Relaxed structures from a DFT study of these cases:
- an O vacancy with added NH near the interface of amorphous HfO2 on amorphous In2O3
- an O vacancy near the interface of amorphous HfO2 on amorphous In2O3

They can include metastable forms and reference structures, such as a clean host or a free molecule. Learned potentials proposed many of the starting structures, and made any amorphous part.

A periodic cell (HHf40In52NO157, charge +4), relaxed in HSE06:
251
Lattice="11 0 0 0 11 0 0 0 26.2338" pbc="T T T"
O 7.879 3.723 0.004
O 10.896 9.568 0.039
O 9.54 7.201 0.238
Hf 7.736 8.231 0.186
O 5.874 9.532 0.25
Hf 5.646 5.531 0.327
O 0.057 4.64 0.431
In 1.862 5.759 0.473
In 9.873 0.33 0.611
O 1.091 0.885 0.624
O 3.959 6.505 0.553
O 7.768 0.964 0.752
O 2.752 3.75 1.022
O 2.823 9.695 1.163
In 5.767 0.411 1.39
In 0.81 2.982 1.438
In 4.389 8.358 1.391
O 3.81 1.335 1.61
O 6.578 7.247 1.673
O 8.694 9.358 1.672
O 9.959 2.072 1.904
In 10.72 8.342 1.892
In 7.968 2.881 2.043
O 5.642 4.638 2.111
O 1.459 7.185 2.072
In 2.153 0.193 2.464
O 6.15 2.05 2.69
In 4.243 3.109 2.694
O 0.99 4.726 3.03
O 0.245 10.155 3.073
O 5.643 10.152 3.136
O 1.375 1.983 3.339
O 8.249 4.682 3.282
In 7.463 9.132 3.271
O 4.314 7.47 3.375
In 6.423 6.008 3.452
In 10.187 5.363 3.736
In 2.417 6.391 3.703
O 9.97 7.433 3.763
In 10.349 1.501 3.923
O 8.337 1.949 4.069
O 3.532 4.525 4.18
O 2.699 10.533 4.474
In 6.396 0.898 4.553
O 4.35 2.004 4.62
O 7.081 7.604 4.565
In 1.643 3.591 4.715
In 4.238 9.016 4.787
O 7.931 10.352 4.872
O 10.43 3.473 5.013
In 0.845 9.566 4.991
O 2.281 7.981 5.21
In 8.188 3.675 5.312
O 6.352 5.054 5.43
In 8.894 7.562 5.627
O 10.824 0.51 5.68
O 1.288 5.526 5.691
In 4.86 3.633 5.817
O 9.184 5.536 5.958
O 5.117 10.575 5.959
In 3.33 0.843 6.068
O 6.729 2.364 6.11
O 10.359 8.902 6.427
O 1.986 2.562 6.497
In 9.102 10.675 6.503
O 4.609 7.954 6.785
In 2.597 6.712 6.907
In 10.798 4.748 7.017
In 5.941 6.362 7.024
O 4.077 5.165 7.185
O 7.57 7.818 7.287
O 1.946 10.848 7.439
O 4.41 2.283 7.5
In 0.465 1.513 7.558
In 5.9 9.463 7.651
O 7.498 10.9 7.781
O 10 2.981 7.857
In 6.333 1.642 8.118
O 1.35 7.481 8.338
O 10.149 0.049 8.429
In 3.043 3.594 8.369
O 1.385 4.779 8.412
In 0.393 9.294 8.447
O 7.08 3.532 8.587
O 4.89 10.961 8.857
O 9.768 5.63 9.058
O 6.283 6.279 9.113
In 8.274 7.156 9.183
In 2.877 0.234 9.333
O 1.778 2.043 9.324
In 8.976 3.688 9.512
O 9.649 8.706 9.672
O 6.637 9.072 9.677
In 8.469 10.487 9.734
In 0.79 6.112 9.831
In 5.936 4.43 10.06
O 1.603 9.811 10.056
O 7.213 1.084 10.271
O 3.963 3.904 10.253
In 5.735 7.545 10.936
In 5.555 10.697 10.888
O 10.333 2.986 11.13
O 3.583 7.248 11.069
In 1.458 2.853 11.174
O 7.67 3.85 11.217
O 3.602 0.452 11.277
O 8.029 7.089 11.314
O 1.614 4.91 11.499
O 0.553 7.329 11.486
In 2.18 8.729 11.657
O 5.749 5.648 11.822
In 9.703 8.357 11.84
In 3.656 5.322 12.018
O 8.607 10.185 12.014
In 7.363 2.057 12.225
O 5.66 9.098 12.288
N 10.156 3.522 12.425
O 9.815 4.848 12.366
O 5.897 0.754 12.72
In 7.751 5.519 12.7
H 9.372 3.012 12.826
In 3.889 1.666 12.903
O 0.465 9.708 12.896
O 1.585 1.905 12.967
In 0.396 5.963 13.139
O 4.324 3.629 13.152
O 3.099 9.05 13.478
O 9.732 7.298 13.615
In 6.973 9.907 13.627
In 9.964 10.911 13.56
O 8.925 1.65 13.662
O 6.985 3.315 13.929
O 3.969 6.109 14.183
O 1.361 4.404 14.255
In 1.929 10.559 14.346
Hf 0.363 2.749 14.559
O 6.971 5.745 14.571
O 3.587 0.805 14.709
Hf 5.339 4.321 14.795
Hf 4.237 8.143 14.813
O 8.845 9.543 14.787
O 6.196 8.299 14.944
O 0.305 0.71 15.038
O 0.9 6.76 14.986
O 6.891 0.361 15.228
O 9.686 3.657 15.44
Hf 10.435 8.097 15.413
Hf 7.907 2.299 15.494
Hf 2.443 5.573 15.628
O 1.171 9.202 15.719
O 3.541 3.883 15.911
O 5.883 2.721 16.174
O 3.975 9.717 16.22
Hf 4.869 0.623 16.298
O 9.204 6.617 16.275
Hf 7.123 6.909 16.288
O 3.286 7.286 16.382
O 9.185 1.021 16.545
O 1.001 2.559 16.502
O 5.631 5.505 16.628
Hf 8.129 10.295 16.681
O 9.927 9.305 17.065
Hf 9.397 4.784 17.182
O 8.01 3.359 17.327
Hf 0.112 0.965 17.418
O 1.77 5.114 17.43
O 7.228 8.584 17.375
Hf 2.303 8.805 17.353
O 6.313 0.045 17.615
O 3.593 1.208 17.673
Hf 2.608 3.199 17.708
Hf 6.241 4.14 17.947
O 7.644 5.737 18.13
O 0.767 7.587 18.05
O 1.296 10.48 18.103
O 4.431 3.534 18.537
O 10.591 4.551 18.708
O 1.465 1.828 18.919
O 8.504 10.34 18.85
O 10.053 1.668 19.017
Hf 10.218 8.76 19.03
O 3.175 9.179 19.189
Hf 6.52 9.794 19.155
Hf 1.242 5.936 19.331
O 5.828 7.966 19.428
Hf 2.896 0.271 19.479
O 3.159 6.368 19.614
O 2.143 4 19.655
O 8.983 7.442 19.797
O 6.16 4.596 20.018
O 4.934 10.801 19.982
Hf 0.213 3.074 20.136
Hf 7.151 6.524 20.185
O 10.529 10.131 20.426
Hf 8.934 0.693 20.457
Hf 4.118 3.803 20.524
Hf 4.032 7.789 20.522
O 7.21 1.913 20.618
O 0.438 7.646 20.551
O 3.675 1.832 20.775
O 0.283 5.069 21.126
O 7.197 10.362 21.06
O 8.449 5.269 21.244
O 9.589 2.592 21.331
O 1.955 10.874 21.272
O 5.486 6.739 21.497
Hf 5.636 0.901 21.564
Hf 7.465 3.618 21.829
Hf 0.882 9.237 21.826
Hf 9.883 6.674 21.851
O 1.096 2.619 21.989
O 3.204 4.811 21.993
O 7.825 7.682 21.997
O 2.779 8.196 22.04
O 5.381 2.994 22.122
O 9.269 0.274 22.416
O 10.022 8.645 22.666
O 4.262 0.085 22.769
Hf 2.473 1.207 22.868
Hf 8.048 9.674 22.9
Hf 1.315 4.582 22.988
O 0.699 6.619 23.125
O 6.475 4.895 23.192
Hf 10.234 1.918 23.293
Hf 6.466 6.913 23.36
O 6.782 0.429 23.537
O 8.202 2.879 23.511
Hf 4.45 4.495 23.617
O 6.173 8.945 23.622
O 0.803 0.726 23.804
O 3.031 2.924 23.853
O 9.293 6.37 23.892
O 4.555 6.534 23.949
O 1.18 9.159 23.866
O 10.757 3.802 23.988
Hf 2.644 7.422 23.998
O 2.49 5.335 24.5
Hf 5.042 10.411 24.54
Hf 10.493 7.983 24.693
O 8.609 9.117 24.807
O 3.136 0.518 24.912
O 3.553 9.004 24.928
O 9.387 1.268 25.047
Hf 7.46 1.882 25.111
In 9.461 4.873 25.375
O 6.894 6.656 25.404
O 5.017 3.964 25.504
O 5.515 1.212 25.616
O 1.307 7.463 25.595
Hf 1.829 10.148 25.629
In 3.588 2.323 25.896

A periodic cell (HHf40In52NO157, charge +3, net moment 1 μB), relaxed in HSE06:
251
Lattice="11 0 0 0 11 0 0 0 26.2338" pbc="T T T"
O 7.818 3.696 0.009
O 10.872 9.525 0.007
Hf 7.722 8.141 0.219
Hf 5.715 5.444 0.344
O 9.541 7.181 0.274
O 5.795 9.445 0.307
O 0.008 4.579 0.438
In 1.861 5.664 0.449
O 3.987 6.387 0.488
In 9.805 0.255 0.642
O 1.016 0.866 0.598
O 7.716 0.919 0.75
O 2.706 3.679 1.005
O 2.73 9.706 1.094
In 4.182 8.27 1.272
In 5.71 0.341 1.404
In 0.752 2.911 1.428
O 3.765 1.291 1.615
O 6.648 7.051 1.607
O 8.669 9.371 1.657
In 10.779 8.283 1.849
O 9.882 2.008 1.945
O 1.573 7.165 2.006
In 7.904 2.871 2.055
O 5.614 4.577 2.142
In 2.089 0.157 2.445
O 6.105 1.999 2.664
In 4.212 3.068 2.7
O 0.984 4.72 2.992
O 0.259 10.063 3.052
O 1.317 1.941 3.326
O 8.22 4.673 3.255
O 4.319 7.478 3.295
In 7.504 9.231 3.304
O 5.653 10.199 3.252
In 6.36 6.023 3.459
In 10.157 5.317 3.663
In 2.401 6.388 3.718
O 10.067 7.397 3.725
In 10.26 1.506 3.972
O 8.234 2.002 4.13
O 3.5 4.505 4.178
O 7.16 7.624 4.465
O 2.702 10.517 4.471
In 6.351 0.943 4.582
O 4.367 2.019 4.667
In 1.594 3.581 4.683
In 4.274 9.018 4.761
O 7.917 10.422 4.939
O 10.414 3.443 4.959
In 0.83 9.524 4.998
O 2.283 7.972 5.195
In 8.15 3.735 5.333
O 6.335 5.063 5.42
In 8.936 7.515 5.56
O 10.715 0.423 5.662
O 1.323 5.54 5.667
In 4.772 3.697 5.851
O 9.239 5.511 5.883
In 3.252 0.825 6.06
O 5.123 10.645 6.098
O 6.69 2.449 6.247
O 1.887 2.492 6.422
O 10.383 8.829 6.448
O 4.648 7.858 6.568
In 9.023 10.512 6.628
In 2.66 6.713 6.928
In 10.835 4.829 7.027
In 6.016 6.283 7.2
O 7.684 7.758 7.213
O 4.149 5.15 7.279
In 0.362 1.503 7.445
O 4.215 2.247 7.522
O 1.886 10.743 7.475
O 9.925 3.068 7.784
In 5.786 9.263 7.757
In 6.072 1.371 7.891
O 7.419 10.717 8.009
O 1.531 4.936 8.284
O 10.141 0.039 8.389
O 1.6 7.667 8.476
In 0.337 9.277 8.514
In 2.97 3.545 8.574
O 7.262 5.044 8.641
O 4.749 10.793 8.886
O 9.988 5.727 9.03
O 5.959 7.579 9.029
In 8.262 7.061 9.13
In 2.781 0.213 9.333
O 1.531 1.956 9.278
In 9.039 3.825 9.47
O 9.574 8.735 9.651
O 6.489 2.175 9.772
In 0.987 6.148 9.848
In 8.531 10.588 9.947
In 6.025 4.27 10.145
O 4.018 4.104 10.228
O 1.229 10.253 10.456
O 9.261 1.485 10.658
O 6.666 9.854 10.711
In 5.502 0.557 10.79
In 0.359 1.378 10.92
O 10.697 3.564 11.091
In 5.685 7.933 11.077
O 3.539 0.905 11.213
O 7.902 7.268 11.205
O 3.584 7.548 11.174
O 7.923 4.106 11.263
O 0.511 7.417 11.41
O 1.77 5.143 11.54
O 5.783 5.795 11.625
In 2.035 8.771 11.831
In 9.661 8.226 11.881
In 3.74 5.492 11.969
O 8.897 10.187 12.165
In 7.955 2.262 12.265
N 10.367 3.834 12.33
H 9.435 4.248 12.272
O 6.437 0.957 12.557
In 7.618 5.821 12.741
O 1.129 1.647 12.823
In 3.213 2.123 12.854
In 0.46 5.707 13.034
O 4.401 3.725 13.105
O 5.759 8.561 13.123
O 9.546 6.564 13.273
In 7.057 10.105 13.318
O 0.084 9.032 13.444
O 3.078 9.183 13.525
O 9.318 1.733 13.824
In 10.048 10.78 13.835
O 7.161 3.432 13.977
O 3.997 6.136 14.153
O 1.459 4.16 14.264
O 3.679 1.065 14.565
Hf 0.224 2.661 14.584
O 6.781 5.941 14.599
Hf 4.455 8.158 14.732
Hf 5.383 4.328 14.799
O 8.735 9.317 14.776
In 2.239 10.546 14.808
O 0.839 6.601 14.856
O 6.949 0.387 15.136
O 0.468 0.573 15.158
Hf 10.543 8.096 15.309
Hf 7.963 2.3 15.517
O 9.707 3.701 15.495
Hf 2.466 5.565 15.572
O 6.153 8.432 15.752
O 1.256 8.987 15.787
O 3.587 3.898 15.905
O 3.869 9.836 16.048
Hf 4.925 0.684 16.19
O 5.927 2.676 16.177
O 9.239 6.595 16.253
O 3.351 7.267 16.332
Hf 7.149 6.887 16.443
O 9.176 0.92 16.476
O 0.927 2.479 16.541
Hf 8.073 10.179 16.581
O 5.689 5.405 16.698
O 10.081 9.511 16.971
Hf 9.427 4.782 17.204
O 8.054 3.31 17.348
Hf 0.103 0.808 17.429
O 1.745 5.1 17.372
Hf 2.31 8.599 17.439
O 6.235 10.775 17.474
O 3.658 1.232 17.601
Hf 2.582 3.174 17.659
O 7.822 8.435 17.725
Hf 6.264 4.046 17.984
O 1.523 10.47 17.955
O 0.646 7.546 18.056
O 7.676 5.654 18.211
O 4.417 3.495 18.537
O 10.604 4.497 18.73
O 8.456 10.459 18.808
O 1.495 1.76 18.919
Hf 9.961 8.673 18.872
O 10.075 1.61 19.026
O 3.246 9.149 19.194
Hf 6.553 9.74 19.152
Hf 1.187 5.882 19.338
Hf 2.938 0.234 19.402
O 5.844 7.904 19.369
O 3.094 6.417 19.485
O 2.142 3.967 19.626
O 9.012 7.277 19.906
O 4.989 10.824 19.919
Hf 0.229 2.994 20.124
O 6.151 4.508 20.053
Hf 7.143 6.442 20.204
O 10.48 9.987 20.272
Hf 8.941 0.653 20.448
Hf 4.11 3.712 20.519
Hf 4.021 7.729 20.496
O 7.214 1.855 20.625
O 0.44 7.522 20.56
O 3.659 1.764 20.795
O 0.275 4.968 21.139
O 7.199 10.291 21.068
O 1.922 10.808 21.205
O 9.598 2.518 21.347
O 8.43 5.183 21.281
O 5.467 6.686 21.459
Hf 5.644 0.835 21.567
Hf 0.841 9.154 21.73
Hf 9.889 6.584 21.835
Hf 7.446 3.552 21.854
O 1.095 2.527 21.978
O 3.202 4.763 21.959
O 7.792 7.617 22.022
O 2.758 8.142 22
O 5.376 2.909 22.142
O 9.315 0.17 22.398
O 10.007 8.562 22.634
O 4.256 10.989 22.743
Hf 2.475 1.128 22.816
Hf 8.05 9.594 22.897
Hf 1.32 4.49 22.979
O 0.712 6.526 23.107
O 6.439 4.849 23.185
Hf 10.229 1.829 23.302
Hf 6.409 6.875 23.353
O 6.78 0.383 23.537
O 8.21 2.838 23.54
Hf 4.426 4.444 23.616
O 6.144 8.905 23.619
O 0.819 0.649 23.825
O 3.004 2.867 23.811
O 1.144 9.086 23.814
O 9.32 6.289 23.914
O 4.497 6.498 23.881
O 10.776 3.7 23.997
Hf 2.591 7.361 23.962
O 2.486 5.259 24.491
Hf 5.009 10.344 24.54
Hf 10.47 7.912 24.681
O 8.58 9.028 24.799
O 3.136 0.489 24.876
O 3.497 8.956 24.922
O 9.357 1.186 25.05
Hf 7.425 1.807 25.111
In 9.443 4.763 25.34
O 6.878 6.609 25.357
O 5.01 3.891 25.491
Hf 1.751 10.166 25.531
O 5.487 1.131 25.618
O 1.265 7.364 25.574
In 3.571 2.28 25.882

A periodic cell (HHf40In52NO157, charge +3, net moment 1 μB), relaxed in HSE06:
251
Lattice="11 0 0 0 11 0 0 0 26.2338" pbc="T T T"
O 7.822 3.682 0.001
O 10.872 9.521 0.001
Hf 7.724 8.136 0.217
Hf 5.706 5.447 0.34
O 9.542 7.18 0.273
O 5.791 9.441 0.304
O 0.004 4.578 0.433
In 1.857 5.663 0.456
O 3.982 6.389 0.485
In 9.804 0.249 0.638
O 1.015 0.864 0.588
O 7.715 0.911 0.745
O 2.706 3.678 0.996
O 2.728 9.709 1.084
In 4.173 8.271 1.276
In 5.71 0.337 1.401
In 0.752 2.907 1.414
O 3.767 1.291 1.61
O 6.647 7.047 1.602
O 8.668 9.371 1.653
In 10.782 8.287 1.848
O 9.88 2.005 1.935
In 7.904 2.867 2.05
O 1.579 7.176 2.005
O 5.615 4.574 2.135
In 2.089 0.157 2.437
O 6.108 1.995 2.66
In 4.217 3.065 2.695
O 0.988 4.729 2.976
O 0.258 10.07 3.052
O 8.22 4.667 3.243
O 1.319 1.943 3.311
O 4.315 7.483 3.296
In 7.502 9.232 3.3
O 5.653 10.201 3.251
In 6.374 6.013 3.452
In 10.156 5.319 3.645
In 2.4 6.395 3.721
O 10.065 7.4 3.713
In 10.264 1.506 3.959
O 8.236 1.999 4.129
O 3.506 4.503 4.168
O 7.157 7.622 4.455
O 2.705 10.523 4.461
In 6.355 0.941 4.585
O 4.379 2.017 4.664
In 1.598 3.585 4.664
In 4.274 9.02 4.764
O 10.421 3.447 4.938
O 7.915 10.417 4.94
In 0.835 9.536 5.002
O 2.284 7.984 5.201
In 8.159 3.729 5.334
O 6.342 5.059 5.415
In 8.936 7.525 5.549
O 1.335 5.549 5.647
O 10.713 0.428 5.654
In 4.777 3.698 5.844
O 9.241 5.518 5.851
In 3.258 0.825 6.054
O 5.119 10.636 6.097
O 6.698 2.445 6.257
O 1.896 2.492 6.399
O 10.38 8.838 6.448
O 4.646 7.86 6.58
In 9.023 10.523 6.629
In 2.658 6.721 6.933
In 10.839 4.846 6.996
In 6.015 6.286 7.191
O 7.675 7.771 7.196
O 4.15 5.154 7.267
In 0.364 1.518 7.422
O 4.219 2.25 7.517
O 1.885 10.741 7.459
O 9.911 3.082 7.736
In 5.786 9.266 7.763
In 6.072 1.386 7.913
O 7.416 10.731 8.009
O 1.533 4.932 8.26
O 10.146 0.064 8.387
O 1.588 7.66 8.48
In 0.334 9.281 8.514
In 2.984 3.556 8.566
O 7.248 5.041 8.624
O 4.745 10.796 8.893
O 9.976 5.767 8.951
O 5.985 7.58 9.041
In 8.261 7.091 9.115
O 1.545 1.959 9.247
In 2.772 0.206 9.325
In 9.016 3.875 9.402
O 9.553 8.772 9.642
O 6.47 2.165 9.813
In 0.969 6.112 9.838
In 8.516 10.623 9.94
O 4.03 4.136 10.212
In 6.036 4.286 10.161
O 1.221 10.248 10.438
O 9.244 1.511 10.665
O 6.667 9.854 10.714
In 5.465 0.535 10.815
O 10.8 3.679 10.828
In 0.337 1.409 10.862
In 5.717 7.921 11.099
O 3.503 0.915 11.219
O 7.951 4.116 11.232
O 7.95 7.227 11.205
O 3.61 7.568 11.175
O 0.475 7.406 11.38
O 1.809 5.194 11.549
O 5.818 5.791 11.666
In 2.021 8.752 11.82
In 9.658 8.276 11.86
N 10.408 4.015 12.026
In 3.765 5.51 11.963
In 7.888 2.282 12.22
O 8.887 10.223 12.163
H 10.092 3.184 12.536
O 6.412 0.951 12.573
In 7.724 5.771 12.747
O 1.042 1.704 12.8
In 3.147 2.139 12.861
In 0.4 5.72 12.98
O 4.38 3.714 13.101
O 5.772 8.573 13.134
In 7.069 10.113 13.337
O 9.555 6.75 13.395
O 0.137 9.103 13.385
O 3.082 9.143 13.519
O 9.352 1.82 13.779
In 10.075 10.838 13.789
O 7.163 3.458 13.938
O 1.386 4.131 14.244
O 4.027 6.117 14.167
O 3.624 1.058 14.56
O 6.837 5.935 14.596
Hf 0.234 2.625 14.719
Hf 4.462 8.151 14.731
Hf 5.374 4.354 14.773
O 0.865 6.607 14.783
O 8.771 9.374 14.774
In 2.227 10.489 14.802
O 6.96 0.419 15.131
O 0.482 0.546 15.173
Hf 10.525 8.066 15.214
Hf 7.952 2.333 15.495
O 9.713 3.728 15.508
Hf 2.45 5.557 15.554
O 6.162 8.433 15.752
O 1.221 8.944 15.789
O 3.565 3.893 15.89
O 3.876 9.828 16.03
O 5.919 2.699 16.145
Hf 4.908 0.69 16.169
O 9.272 6.616 16.268
O 3.331 7.256 16.318
O 9.187 0.974 16.44
Hf 7.164 6.896 16.427
O 0.915 2.446 16.605
Hf 8.091 10.224 16.58
O 5.681 5.427 16.678
O 10.106 9.621 17.009
Hf 9.422 4.798 17.223
O 8.04 3.326 17.333
O 1.72 5.092 17.351
Hf 2.291 8.571 17.444
O 6.222 10.772 17.448
Hf 0.081 0.736 17.46
O 3.664 1.239 17.593
Hf 2.584 3.168 17.669
O 7.867 8.455 17.706
O 1.567 10.458 17.935
Hf 6.252 4.065 17.963
O 0.628 7.542 18.079
O 7.671 5.667 18.198
O 4.416 3.499 18.532
O 10.597 4.488 18.742
Hf 9.939 8.664 18.845
O 8.422 10.5 18.798
O 1.502 1.734 18.945
O 10.075 1.596 19.031
Hf 6.54 9.748 19.136
O 3.26 9.137 19.184
Hf 1.178 5.873 19.348
Hf 2.945 0.224 19.4
O 5.856 7.9 19.355
O 3.086 6.417 19.463
O 2.142 3.961 19.618
O 9.013 7.264 19.902
O 4.993 10.83 19.912
O 6.151 4.507 20.04
Hf 0.234 2.976 20.126
Hf 7.143 6.44 20.204
O 10.474 9.97 20.244
Hf 8.931 0.652 20.451
Hf 4.118 3.704 20.519
Hf 4.02 7.719 20.485
O 7.213 1.853 20.629
O 0.448 7.496 20.58
O 3.664 1.759 20.798
O 0.279 4.952 21.143
O 7.194 10.281 21.063
O 1.925 10.794 21.198
O 9.599 2.509 21.348
O 8.432 5.174 21.276
O 5.467 6.685 21.453
Hf 5.647 0.83 21.57
Hf 0.838 9.142 21.722
Hf 9.89 6.573 21.835
Hf 7.449 3.547 21.856
O 1.096 2.514 21.978
O 3.205 4.757 21.95
O 7.792 7.608 22.019
O 2.759 8.129 21.991
O 5.379 2.906 22.142
O 9.321 0.155 22.393
O 10.006 8.551 22.628
O 4.256 10.977 22.738
Hf 2.478 1.117 22.811
Hf 8.05 9.584 22.891
Hf 1.324 4.477 22.981
O 0.708 6.51 23.116
O 6.44 4.846 23.18
Hf 10.232 1.817 23.3
Hf 6.41 6.87 23.352
O 6.78 0.38 23.529
O 8.215 2.833 23.539
Hf 4.426 4.439 23.613
O 6.145 8.9 23.616
O 0.823 0.636 23.823
O 3.004 2.861 23.803
O 1.142 9.074 23.806
O 9.315 6.279 23.912
O 4.498 6.493 23.878
O 10.78 3.685 23.998
Hf 2.59 7.353 23.958
O 2.491 5.252 24.488
Hf 5.008 10.336 24.54
Hf 10.47 7.901 24.679
O 8.579 9.019 24.793
O 3.138 0.486 24.87
O 3.494 8.952 24.913
O 9.356 1.173 25.044
Hf 7.426 1.8 25.109
In 9.441 4.748 25.331
O 6.877 6.605 25.354
O 5.011 3.888 25.487
Hf 1.748 10.163 25.52
O 5.487 1.126 25.613
O 1.266 7.359 25.572
In 3.572 2.276 25.877

A periodic cell (HHf40In52NO157, charge +2), relaxed in HSE06:
251
Lattice="11 0 0 0 11 0 0 0 26.2338" pbc="T T T"
O 7.826 3.664 -0.001
O 10.871 9.508 0.008
Hf 7.725 8.125 0.218
Hf 5.692 5.441 0.342
O 9.539 7.165 0.274
O 5.794 9.436 0.301
O 0.007 4.565 0.434
In 1.855 5.655 0.456
O 3.972 6.387 0.489
In 9.81 0.241 0.636
O 1.02 0.849 0.594
O 7.716 0.898 0.744
O 2.704 3.667 1.006
O 2.732 9.688 1.097
In 4.196 8.263 1.29
In 5.71 0.331 1.4
In 0.751 2.9 1.433
O 3.762 1.276 1.612
O 6.627 7.049 1.601
O 8.668 9.358 1.654
O 9.884 1.988 1.937
In 10.778 8.275 1.855
In 7.906 2.853 2.047
O 1.565 7.151 2.014
O 5.597 4.576 2.14
In 2.088 0.143 2.447
O 6.098 1.995 2.649
In 4.205 3.056 2.702
O 0.974 4.705 2.991
O 0.258 10.057 3.06
O 8.211 4.659 3.236
O 5.657 10.194 3.248
O 1.316 1.929 3.321
O 4.313 7.473 3.305
In 7.512 9.236 3.311
In 6.365 6.013 3.455
In 10.148 5.307 3.664
In 2.39 6.378 3.731
O 10.055 7.388 3.707
In 10.256 1.482 3.97
O 8.228 1.984 4.106
O 3.487 4.497 4.177
O 7.163 7.618 4.451
O 2.706 10.513 4.474
In 6.348 0.938 4.582
O 4.37 2.013 4.662
In 1.577 3.569 4.69
In 4.269 9.011 4.773
O 10.397 3.418 4.942
O 7.923 10.418 4.949
In 0.835 9.533 5.019
O 2.278 7.965 5.201
In 8.153 3.72 5.321
O 6.334 5.066 5.417
In 8.94 7.516 5.553
O 10.715 0.416 5.667
O 1.31 5.527 5.669
In 4.769 3.706 5.84
O 9.242 5.505 5.835
In 3.255 0.821 6.081
O 5.123 10.644 6.092
O 6.7 2.446 6.229
O 1.884 2.47 6.408
O 10.388 8.819 6.445
O 4.643 7.876 6.584
In 9.032 10.494 6.648
In 2.643 6.703 6.939
In 10.812 4.843 7.041
In 6.012 6.306 7.202
O 7.677 7.779 7.189
O 4.145 5.169 7.271
In 0.364 1.506 7.461
O 4.236 2.283 7.49
O 1.904 10.762 7.489
O 9.922 3.077 7.802
In 5.771 9.304 7.769
In 6.085 1.407 7.9
O 7.422 10.746 8.019
O 1.512 4.859 8.296
O 10.155 0.037 8.389
O 1.547 7.568 8.47
In 3.014 3.551 8.585
O 7.246 5.089 8.639
In 0.375 9.252 8.554
O 9.965 5.771 8.928
O 4.746 10.847 8.898
O 5.98 7.633 9.037
In 8.267 7.106 9.11
O 1.553 1.972 9.291
In 2.755 0.191 9.411
In 9.026 3.876 9.5
O 9.562 8.773 9.633
O 6.49 2.23 9.758
In 0.945 6.027 9.88
In 8.57 10.671 9.944
O 4.045 4.134 10.233
In 6.041 4.329 10.175
O 1.335 10.035 10.374
O 9.233 1.633 10.623
In 5.513 0.632 10.801
O 6.681 9.916 10.755
In 0.297 1.889 10.932
O 10.668 3.895 10.99
In 5.691 7.988 11.084
O 3.551 0.96 11.242
O 7.947 7.3 11.192
O 3.619 7.553 11.177
O 7.876 4.192 11.301
O 0.465 7.322 11.418
O 1.847 5.148 11.588
O 5.804 5.87 11.655
In 9.692 8.303 11.834
In 2.024 8.693 11.837
In 3.78 5.525 11.995
O 8.954 10.271 12.095
In 7.998 2.356 12.302
N 10.324 3.971 12.412
H 9.36 4.265 12.37
O 6.485 1.025 12.552
O 1.106 1.692 12.798
In 7.644 5.958 12.774
In 3.197 2.165 12.89
In 0.403 5.692 13.01
O 4.441 3.729 13.116
O 5.821 8.574 13.144
O 0.181 9.105 13.349
In 7.099 10.158 13.256
O 9.519 6.854 13.433
O 3.117 9.132 13.522
In 10.121 10.824 13.762
O 9.296 1.721 13.865
O 7.164 3.43 14.042
O 4.035 6.132 14.184
O 1.509 4.125 14.274
O 3.656 1.048 14.565
Hf 0.207 2.694 14.561
O 6.793 5.946 14.625
Hf 4.492 8.158 14.737
O 8.745 9.402 14.686
Hf 5.4 4.324 14.813
O 0.831 6.567 14.835
In 2.226 10.497 14.767
O 6.92 0.391 15.142
O 0.497 0.608 15.142
Hf 10.473 8.046 15.188
Hf 7.955 2.273 15.544
O 9.699 3.71 15.512
Hf 2.471 5.557 15.557
O 1.2 8.957 15.74
O 6.199 8.446 15.774
O 3.598 3.891 15.917
O 3.864 9.825 16.038
Hf 4.916 0.671 16.181
O 5.923 2.662 16.216
O 9.224 6.584 16.272
O 3.345 7.274 16.326
O 9.171 0.883 16.496
Hf 7.144 6.869 16.475
Hf 8.057 10.145 16.538
O 0.907 2.513 16.553
O 5.691 5.393 16.721
O 10.019 9.398 16.902
Hf 9.427 4.77 17.22
Hf 0.105 0.842 17.404
O 8.063 3.29 17.378
O 1.769 5.109 17.378
Hf 2.259 8.6 17.39
O 6.226 10.757 17.473
O 3.654 1.217 17.605
Hf 2.584 3.173 17.653
O 7.806 8.418 17.759
O 1.494 10.474 17.915
Hf 6.264 4.022 17.997
O 0.652 7.537 18.097
O 7.675 5.634 18.232
O 4.416 3.481 18.546
O 10.617 4.491 18.74
Hf 9.922 8.655 18.824
O 8.464 10.444 18.789
O 1.493 1.748 18.917
O 10.075 1.604 19.025
Hf 6.557 9.719 19.136
O 3.193 9.118 19.173
Hf 2.924 0.211 19.382
Hf 1.201 5.873 19.352
O 5.836 7.884 19.363
O 3.121 6.354 19.545
O 2.139 3.945 19.632
O 9.027 7.25 19.906
O 4.968 10.767 19.924
Hf 0.231 2.979 20.125
O 6.146 4.492 20.069
Hf 7.143 6.43 20.211
O 10.475 9.948 20.249
Hf 8.946 0.629 20.433
Hf 4.101 3.701 20.52
Hf 4.019 7.731 20.488
O 7.21 1.831 20.614
O 0.467 7.474 20.605
O 3.667 1.74 20.781
O 7.2 10.271 21.056
O 0.274 4.94 21.156
O 1.916 10.794 21.198
O 9.595 2.496 21.345
O 8.428 5.162 21.283
Hf 5.634 0.811 21.549
O 5.465 6.689 21.466
Hf 0.835 9.134 21.719
Hf 7.44 3.529 21.846
Hf 9.896 6.56 21.833
O 1.093 2.504 21.981
O 3.195 4.735 21.976
O 7.794 7.599 22.019
O 2.766 8.13 22.009
O 5.372 2.883 22.144
O 9.322 0.143 22.384
O 10.008 8.539 22.634
O 4.256 10.972 22.742
Hf 2.472 1.104 22.814
Hf 8.05 9.574 22.89
Hf 1.319 4.466 22.991
O 0.705 6.496 23.136
O 6.436 4.828 23.18
Hf 10.228 1.806 23.293
Hf 6.411 6.854 23.352
O 6.782 0.358 23.532
O 8.207 2.814 23.532
Hf 4.426 4.42 23.62
O 6.145 8.884 23.617
O 0.818 0.626 23.823
O 3 2.842 23.818
O 1.142 9.065 23.811
O 9.31 6.268 23.914
O 4.502 6.473 23.893
O 10.772 3.67 24.003
Hf 2.594 7.342 23.962
O 2.486 5.24 24.502
Hf 5.01 10.326 24.537
Hf 10.472 7.889 24.678
O 8.579 9.007 24.793
O 3.134 0.466 24.876
O 3.499 8.938 24.917
O 9.355 1.155 25.039
Hf 7.426 1.784 25.104
In 9.44 4.74 25.335
O 6.878 6.59 25.36
O 5.004 3.876 25.498
Hf 1.754 10.138 25.532
O 5.485 1.117 25.611
O 1.271 7.361 25.58
In 3.562 2.259 25.884
